Relaxed structures: Pbca ZnAs(001) on P-3m1 CaMg2As2(0001)

3 cells of ZnAs(001) on 8 of CaMg2As2(0001), with [010] along [1-100]; the film is strained by +4.1% and +2.1% in the plane and −1.8% along its normal. The learned potential PET-MAD placed the film on the substrate, for up to three pairs of terminations. DFT then relaxed up to 6 Å on each side of the interface, with the rest of the substrate held and the rest of the film rigid, and the same atoms of each slab alone.

The interface (120 As, 24 Ca, 48 Mg and 72 Zn atoms), relaxed in r2SCAN+rVV10:
264
Lattice="0 7.5092 0 -17.3418 0 0 0 0 56" pbc="T T F"
Mg -15.177 1.256 7.285
Mg -10.841 1.256 7.285
Mg -6.506 1.256 7.285
Mg -2.171 1.256 7.285
Mg -13.009 5.011 7.285
Mg -8.674 5.011 7.285
Mg -4.338 5.011 7.285
Mg -0.003 5.011 7.285
As -13.008 2.506 7.904
As -8.673 2.506 7.904
As -4.337 2.506 7.904
As -0.002 2.506 7.904
As -15.176 6.261 7.904
As -10.84 6.261 7.904
As -6.505 6.261 7.904
As -2.17 6.261 7.904
Ca -17.338 0.004 9.738
Ca -13.003 0.004 9.738
Ca -8.667 0.004 9.738
Ca -4.332 0.004 9.738
Ca -15.171 3.759 9.738
Ca -10.835 3.759 9.738
Ca -6.5 3.759 9.738
Ca -2.164 3.759 9.738
As -15.174 1.251 11.486
As -10.838 1.251 11.486
As -6.503 1.251 11.486
As -2.167 1.251 11.486
As -13.006 5.006 11.486
As -8.671 5.006 11.486
As -4.335 5.006 11.486
As 0 5.006 11.486
Mg -13.006 2.503 12.304
Mg -8.671 2.503 12.304
Mg -4.335 2.503 12.304
Mg 0 2.503 12.304
Mg -15.174 6.258 12.304
Mg -10.839 6.258 12.304
Mg -6.503 6.258 12.304
Mg -2.168 6.258 12.304
Mg -15.174 1.252 14.206
Mg -10.839 1.252 14.206
Mg -6.503 1.252 14.206
Mg -2.168 1.252 14.206
Mg -13.006 5.006 14.206
Mg -8.671 5.006 14.206
Mg -4.335 5.006 14.206
Mg 0 5.006 14.206
As -13.006 2.503 15.025
As -8.671 2.503 15.025
As -4.335 2.503 15.025
As 0 2.503 15.025
As -15.174 6.258 15.025
As -10.839 6.258 15.025
As -6.503 6.258 15.025
As -2.168 6.258 15.025
Ca -13.006 0 16.805
Ca -8.671 0 16.805
Ca -4.335 0 16.805
Ca 0 0 16.805
Ca -15.174 3.755 16.805
Ca -10.839 3.755 16.805
Ca -6.503 3.755 16.805
Ca -2.168 3.755 16.805
As -15.174 1.252 18.585
As -10.839 1.252 18.585
As -6.503 1.252 18.585
As -2.168 1.252 18.585
As -13.006 5.006 18.585
As -8.671 5.006 18.585
As -4.335 5.006 18.585
As 0 5.006 18.585
Mg -13.006 2.503 19.404
Mg -8.671 2.503 19.404
Mg -4.335 2.503 19.404
Mg 0 2.503 19.404
Mg -15.174 6.258 19.404
Mg -10.839 6.258 19.404
Mg -6.503 6.258 19.404
Mg -2.168 6.258 19.404
Mg -15.174 1.252 21.306
Mg -10.839 1.252 21.306
Mg -6.503 1.252 21.306
Mg -2.168 1.252 21.306
Mg -13.006 5.006 21.306
Mg -8.671 5.006 21.306
Mg -4.335 5.006 21.306
Mg 0 5.006 21.306
As -13.02 2.493 22.059
As -8.648 2.511 22.092
As -10.825 6.247 22.059
As -15.197 6.266 22.091
As -4.338 2.511 22.176
As -0.008 2.495 22.172
As -6.495 6.25 22.172
As -2.165 6.265 22.176
Ca -15.118 3.742 23.846
Ca -10.823 3.749 23.782
Ca -13.023 7.505 23.781
Ca -8.731 7.496 23.845
Ca -6.582 3.742 23.928
Ca -17.261 7.497 23.931
Ca -4.342 0.025 23.969
Ca -2.159 3.78 23.97
As -10.872 1.19 25.268
As -12.975 4.946 25.262
As -6.724 1.302 25.65
As -17.119 5.06 25.657
As -2.239 1.348 25.827
As -4.266 5.102 25.825
As -14.98 1.238 25.936
As -8.87 4.988 25.938
Mg -17.225 2.512 26.434
Mg -12.657 2.644 26.391
Mg -6.624 6.262 26.431
Mg -11.194 6.396 26.394
Mg -9.125 2.413 26.61
Mg -4.532 2.535 26.574
Mg -14.714 6.173 26.611
Mg -1.971 6.289 26.574
Zn -7.046 1.292 28.165
Zn -16.776 5.054 28.181
Zn -14.158 1.133 28.307
Zn -9.695 4.877 28.307
Zn -1.982 1.386 28.373
Zn -4.525 5.14 28.37
As -11.379 3.156 28.709
As -12.488 6.909 28.705
As -17.317 2.868 28.983
As -5.507 2.992 29.003
As -6.537 6.615 28.981
As -1.005 6.745 29.001
As -9.629 1.751 29.76
As -14.24 5.504 29.756
As -3.837 1.707 30.183
As -15.547 1.788 30.213
As -8.312 5.543 30.212
As -2.675 5.463 30.182
Zn -13.254 3.2 30.298
Zn -10.613 6.955 30.296
Zn -7.551 3.129 30.418
Zn -16.311 6.888 30.425
Zn -1.791 3.169 30.561
Zn -4.723 6.923 30.561
Zn -10.315 3.077 31.993
Zn -13.546 6.832 32.004
Zn -4.527 3.128 32.179
Zn -16.112 3.174 32.227
Zn -7.747 6.926 32.231
Zn -1.992 6.881 32.183
As -12.616 1.684 32.276
As -11.245 5.439 32.275
As -6.803 1.693 32.353
As -1.018 1.655 32.401
As -17.059 5.448 32.355
As -5.5 5.411 32.401
As -14.168 2.763 33.857
As -8.387 2.763 33.857
As -2.607 2.763 33.857
As -15.475 6.52 33.856
As -9.694 6.52 33.856
As -3.914 6.52 33.856
Zn -16.448 1.325 34.08
Zn -10.667 1.325 34.08
Zn -4.887 1.325 34.08
Zn -13.193 5.071 34.083
Zn -7.412 5.071 34.083
Zn -1.632 5.071 34.083
Zn -13.553 1.326 35.823
Zn -7.773 1.326 35.823
Zn -1.992 1.326 35.823
Zn -16.086 5.076 35.819
Zn -10.305 5.076 35.819
Zn -4.525 5.076 35.819
As -17.056 2.764 36.047
As -11.275 2.764 36.047
As -5.495 2.764 36.047
As -12.587 6.519 36.043
As -6.806 6.519 36.043
As -1.025 6.519 36.043
As -15.476 1.667 37.554
As -9.695 1.667 37.554
As -3.915 1.667 37.554
As -14.165 5.425 37.554
As -8.385 5.425 37.554
As -2.604 5.425 37.554
Zn -13.195 3.112 37.783
Zn -7.415 3.112 37.783
Zn -1.634 3.112 37.783
Zn -16.446 6.863 37.773
Zn -10.666 6.863 37.773
Zn -4.885 6.863 37.773
Zn -16.091 3.11 39.517
Zn -10.311 3.11 39.517
Zn -4.53 3.11 39.517
Zn -13.549 6.859 39.523
Zn -7.769 6.859 39.523
Zn -1.988 6.859 39.523
As -12.589 1.667 39.745
As -6.808 1.667 39.745
As -1.028 1.667 39.745
As -17.053 5.425 39.741
As -11.273 5.425 39.741
As -5.492 5.425 39.741
As -14.168 2.763 41.252
As -8.387 2.763 41.252
As -2.607 2.763 41.252
As -15.475 6.52 41.251
As -9.694 6.52 41.251
As -3.914 6.52 41.251
Zn -16.448 1.325 41.475
Zn -10.667 1.325 41.475
Zn -4.887 1.325 41.475
Zn -13.193 5.071 41.478
Zn -7.412 5.071 41.478
Zn -1.632 5.071 41.478
Zn -13.553 1.326 43.218
Zn -7.773 1.326 43.218
Zn -1.992 1.326 43.218
Zn -16.086 5.076 43.214
Zn -10.305 5.076 43.214
Zn -4.525 5.076 43.214
As -17.056 2.764 43.442
As -11.275 2.764 43.442
As -5.495 2.764 43.442
As -12.587 6.519 43.438
As -6.806 6.519 43.438
As -1.025 6.519 43.438
As -15.454 1.693 44.944
As -9.674 1.693 44.944
As -3.893 1.693 44.944
As -14.187 5.452 44.943
As -8.406 5.452 44.943
As -2.626 5.452 44.943
Zn -13.11 3.163 45.186
Zn -7.33 3.163 45.186
Zn -1.549 3.163 45.186
Zn -16.53 6.913 45.179
Zn -10.75 6.913 45.179
Zn -4.969 6.913 45.179
Zn -15.804 3.341 46.834
Zn -10.023 3.341 46.834
Zn -4.242 3.341 46.834
Zn -13.851 7.099 46.835
Zn -8.07 7.099 46.835
Zn -2.29 7.099 46.835
As -12.624 1.68 47.136
As -6.844 1.68 47.136
As -1.063 1.68 47.136
As -17.023 5.434 47.133
As -11.242 5.434 47.133
As -5.462 5.434 47.133
Zn -16.158 1.177 48.13
Zn -10.377 1.177 48.13
Zn -4.597 1.177 48.13
Zn -13.49 4.932 48.123
Zn -7.709 4.932 48.123
Zn -1.929 4.932 48.123
As -14.182 2.697 48.732
As -8.401 2.697 48.732
As -2.621 2.697 48.732
As -15.465 6.452 48.729
As -9.684 6.452 48.729
As -3.904 6.452 48.729

The strained slab of Pbca ZnAs(001) alone (72 As and 72 Zn atoms), relaxed in r2SCAN+rVV10:
144
Lattice="0 7.5092 0 -17.3418 0 0 0 0 33.6" pbc="T T F"
As -17.068 2.717 6.708
As -11.287 2.717 6.708
As -5.506 2.716 6.707
As -12.577 6.47 6.708
As -6.796 6.47 6.708
As -1.016 6.469 6.707
Zn -13.249 1.194 7.316
Zn -7.468 1.193 7.317
Zn -1.688 1.193 7.314
Zn -16.396 4.948 7.32
Zn -10.614 4.949 7.318
Zn -4.835 4.948 7.316
As -15.509 1.685 8.305
As -9.728 1.685 8.305
As -3.947 1.685 8.304
As -14.136 5.44 8.306
As -8.354 5.441 8.306
As -2.575 5.441 8.305
Zn -1.329 3.349 8.61
Zn -12.886 3.351 8.611
Zn -7.106 3.35 8.61
Zn -16.761 7.107 8.611
Zn -10.981 7.107 8.612
Zn -5.196 7.105 8.611
Zn -15.995 3.135 10.252
Zn -10.213 3.135 10.252
Zn -4.434 3.135 10.252
Zn -13.647 6.886 10.256
Zn -7.866 6.886 10.256
Zn -2.086 6.886 10.256
As -12.566 1.667 10.511
As -6.786 1.667 10.511
As -1.005 1.667 10.511
As -17.076 5.423 10.512
As -11.295 5.423 10.512
As -5.514 5.423 10.512
As -14.168 2.763 12.005
As -8.387 2.763 12.005
As -2.607 2.763 12.005
As -15.475 6.521 12.005
As -9.694 6.521 12.005
As -3.914 6.521 12.005
Zn -16.448 1.325 12.229
Zn -10.667 1.325 12.229
Zn -4.887 1.325 12.229
Zn -13.193 5.071 12.231
Zn -7.412 5.071 12.231
Zn -1.632 5.071 12.231
Zn -13.553 1.326 13.972
Zn -7.773 1.326 13.972
Zn -1.992 1.326 13.972
Zn -16.086 5.076 13.968
Zn -10.305 5.076 13.968
Zn -4.525 5.076 13.968
As -17.056 2.764 14.196
As -11.275 2.764 14.196
As -5.495 2.764 14.196
As -12.587 6.519 14.192
As -6.806 6.519 14.192
As -1.025 6.519 14.192
As -15.476 1.667 15.703
As -9.695 1.667 15.703
As -3.915 1.667 15.703
As -14.165 5.425 15.702
As -8.385 5.425 15.702
As -2.604 5.425 15.702
Zn -13.195 3.112 15.931
Zn -7.415 3.112 15.931
Zn -1.634 3.112 15.931
Zn -16.446 6.863 15.921
Zn -10.666 6.863 15.921
Zn -4.885 6.863 15.921
Zn -16.091 3.11 17.665
Zn -10.311 3.11 17.665
Zn -4.53 3.11 17.665
Zn -13.549 6.859 17.672
Zn -7.769 6.859 17.672
Zn -1.988 6.859 17.672
As -12.589 1.667 17.893
As -6.808 1.667 17.893
As -1.028 1.667 17.893
As -17.053 5.425 17.889
As -11.273 5.425 17.889
As -5.492 5.425 17.889
As -14.168 2.763 19.4
As -8.387 2.763 19.4
As -2.607 2.763 19.4
As -15.475 6.521 19.4
As -9.694 6.521 19.4
As -3.914 6.521 19.4
Zn -16.448 1.325 19.624
Zn -10.667 1.325 19.624
Zn -4.887 1.325 19.624
Zn -13.193 5.071 19.626
Zn -7.412 5.071 19.626
Zn -1.632 5.071 19.626
Zn -13.553 1.326 21.367
Zn -7.773 1.326 21.367
Zn -1.992 1.326 21.367
Zn -16.086 5.076 21.363
Zn -10.305 5.076 21.363
Zn -4.525 5.076 21.363
As -17.056 2.764 21.591
As -11.275 2.764 21.591
As -5.495 2.764 21.591
As -12.587 6.519 21.587
As -6.806 6.519 21.587
As -1.025 6.519 21.587
As -15.454 1.693 23.093
As -9.674 1.693 23.093
As -3.893 1.693 23.093
As -14.187 5.452 23.092
As -8.406 5.452 23.092
As -2.626 5.452 23.092
Zn -13.11 3.163 23.334
Zn -7.33 3.163 23.334
Zn -1.549 3.163 23.334
Zn -16.53 6.913 23.328
Zn -10.75 6.913 23.328
Zn -4.969 6.913 23.328
Zn -15.804 3.341 24.983
Zn -10.023 3.341 24.983
Zn -4.242 3.341 24.983
Zn -13.851 7.099 24.983
Zn -8.07 7.099 24.983
Zn -2.29 7.099 24.983
As -12.624 1.68 25.285
As -6.844 1.68 25.285
As -1.063 1.68 25.285
As -17.023 5.434 25.282
As -11.242 5.434 25.282
As -5.462 5.434 25.282
Zn -16.158 1.177 26.279
Zn -10.377 1.177 26.279
Zn -4.597 1.177 26.279
Zn -13.49 4.932 26.272
Zn -7.709 4.932 26.272
Zn -1.929 4.932 26.272
As -14.182 2.697 26.881
As -8.401 2.697 26.881
As -2.621 2.697 26.881
As -15.465 6.452 26.877
As -9.684 6.452 26.877
As -3.904 6.452 26.877
